LaNi2Ga5 (Immm)

This crystal was derived from LaCo2Ga5 (Immm; itself a constructed crystal) by replacing Co by Ni.

Method
We optimised the atoms and lattice with plane-wave r2SCAN in our DFT code, keeping the symmetry. For comparison we relaxed it with PBEsol (our DFT code) and the machine-learned potential SevenNet-l3i5.

Computing times, on virtual CPUs of a shared AMD EPYC server
Method | k-points | One run
r2SCAN (our DFT code) | 10×10×10 | 2.3 min on 1 CPU
PBEsol (our DFT code) | 10×10×10 | 92 s on 1 CPU
r2SCAN+rVV10 (our DFT code) | 10×10×10 | 88 s on 1 CPU
SevenNet-l3i5 | n/a | under 1 s on 1 CPU
One run is the wall time to compute the 8-atom cell from scratch, at fixed geometry with those k-points, plus any analysis of its bands, orbitals and charges, which differs between methods.

The properties listed below are for a state with no moment on Ni. The density of states is a broadened average over interpolated bands, and can be 20% or more from the value at the Fermi level itself.

Structure
Orthorhombic, Immm (No. 71), with a = 4.022 Å, b = 6.895 Å, c = 9.698 Å
Ni 4j (0, 1/2, 0.234)
Ga 2d (0, 1/2, 0), 8l (0, 0.192, 0.342)
La 2a (0, 0, 0)

Properties
Property | r2SCAN | PBEsol | SevenNet-l3i5
Formation energy (eV/atom) | −0.568 | −0.571 | −0.543
Volume per atom (Å³) | 16.81 | 16.49 | 17.12
Bulk modulus (GPa) | n/a | 102 | 89
Density of states within 0.4 eV of E_F (states/eV per atom) | 0.32 | 0.35 | n/a
Shear modulus (GPa) | n/a | 55 | 24
Debye temperature from elasticity (K) | n/a | 350 | 235

It has no band gap in r2SCAN, and the states at the Fermi level are mainly Ga p and Ni d. Local-orbital BLYP in the program SIESTA disagrees on the volume per atom, giving 18.56 Å³.

Stability
At 0 K, r2SCAN finds no imaginary vibration at the zone centre.